Relaxed structures: PtAu5

A uniaxial stress strained PtAu5 along [1-100]. Positive strain is tensile. Indices refer to the conventional cell of the ordered crystal (P-62m). On the hexagonal axes of the simpler crystal in which Au and Pt aren't told apart, [1-100] is of the type <11-20>. The atoms and the rest of the lattice relaxed, so that the only stress is the imposed one.

PtAu5 (P-62m), relaxed in r2SCAN (VASP):
{"group": "P-62m", "cell": {"a": 4.965, "c": 4.831}, "sites": [["Au", "2c", "1/3", "2/3", 0], ["Au", "3g", 0, 0.6721, 0.5], ["Pt", "1a", 0, 0, 0]]}

PtAu5 (P-62m), relaxed in PBEsol (VASP):
{"group": "P-62m", "cell": {"a": 4.916, "c": 4.775}, "sites": [["Au", "2c", "1/3", "2/3", 0], ["Au", "3g", 0, 0.6715, 0.5], ["Pt", "1a", 0, 0, 0]]}

PtAu5 (P-62m), -1% uniaxial strain along [1-100], relaxed in r2SCAN (VASP):
{"group": "Amm2", "cell": {"a": 4.845, "b": 8.514, "c": 4.988}, "sites": [["Au", "2b", 0.5, 0, 0.3261], ["Au", "4d", 0, 0.1666, 0.5019], ["Au", "4e", 0.5, 0.1642, 0.8342], ["Pt", "2a", 0, 0, 0.0018]]}

PtAu5 (P-62m), -1% uniaxial strain along [1-100], relaxed in PBEsol (VASP):
{"group": "Amm2", "cell": {"a": 4.786, "b": 8.43, "c": 4.94}, "sites": [["Au", "2b", 0.5, 0, 0.3263], ["Au", "4d", 0, 0.1666, 0.5023], ["Au", "4e", 0.5, 0.1644, 0.8335], ["Pt", "2a", 0, 0, 0.0022]]}

PtAu5 (P-62m), -2% uniaxial strain along [1-100], relaxed in r2SCAN (VASP):
{"group": "Amm2", "cell": {"a": 4.859, "b": 8.428, "c": 5.01}, "sites": [["Au", "2b", 0.5, 0, 0.3243], ["Au", "4d", 0, 0.1666, 0.5037], ["Au", "4e", 0.5, 0.1644, 0.8325], ["Pt", "2a", 0, 0, 0.0034]]}

PtAu5 (P-62m), -2% uniaxial strain along [1-100], relaxed in PBEsol (VASP):
{"group": "Amm2", "cell": {"a": 4.798, "b": 8.345, "c": 4.964}, "sites": [["Au", "2b", 0.5, 0, 0.3242], ["Au", "4d", 0, 0.1666, 0.5045], ["Au", "4e", 0.5, 0.1646, 0.8313], ["Pt", "2a", 0, 0, 0.0043]]}

PtAu5 (P-62m), -3% uniaxial strain along [1-100], relaxed in r2SCAN (VASP):
{"group": "Amm2", "cell": {"a": 4.873, "b": 8.342, "c": 5.035}, "sites": [["Au", "2b", 0.5, 0, 0.3226], ["Au", "4d", 0, 0.1667, 0.5054], ["Au", "4e", 0.5, 0.1646, 0.8308], ["Pt", "2a", 0, 0, 0.005]]}

PtAu5 (P-62m), -3% uniaxial strain along [1-100], relaxed in PBEsol (VASP):
{"group": "Amm2", "cell": {"a": 4.809, "b": 8.26, "c": 4.991}, "sites": [["Au", "2b", 0.5, 0, 0.3222], ["Au", "4d", 0, 0.1667, 0.5064], ["Au", "4e", 0.5, 0.1648, 0.8293], ["Pt", "2a", 0, 0, 0.0062]]}

PtAu5 (P-62m), -3% uniaxial strain along [1-100], other dimensions held, relaxed in r2SCAN (VASP):
{"group": "Amm2", "cell": {"a": 4.831, "b": 8.342, "c": 4.965}, "sites": [["Au", "2b", 0.5, 0, 0.3249], ["Au", "4d", 0, 0.1666, 0.5037], ["Au", "4e", 0.5, 0.1647, 0.8321], ["Pt", "2a", 0, 0, 0.0034]]}

PtAu5 (P-62m), -3% uniaxial strain along [1-100], other dimensions held, relaxed in PBEsol (VASP):
{"group": "Amm2", "cell": {"a": 4.775, "b": 8.26, "c": 4.916}, "sites": [["Au", "2b", 0.5, 0, 0.3245], ["Au", "4d", 0, 0.1667, 0.5047], ["Au", "4e", 0.5, 0.1648, 0.8308], ["Pt", "2a", 0, 0, 0.0046]]}
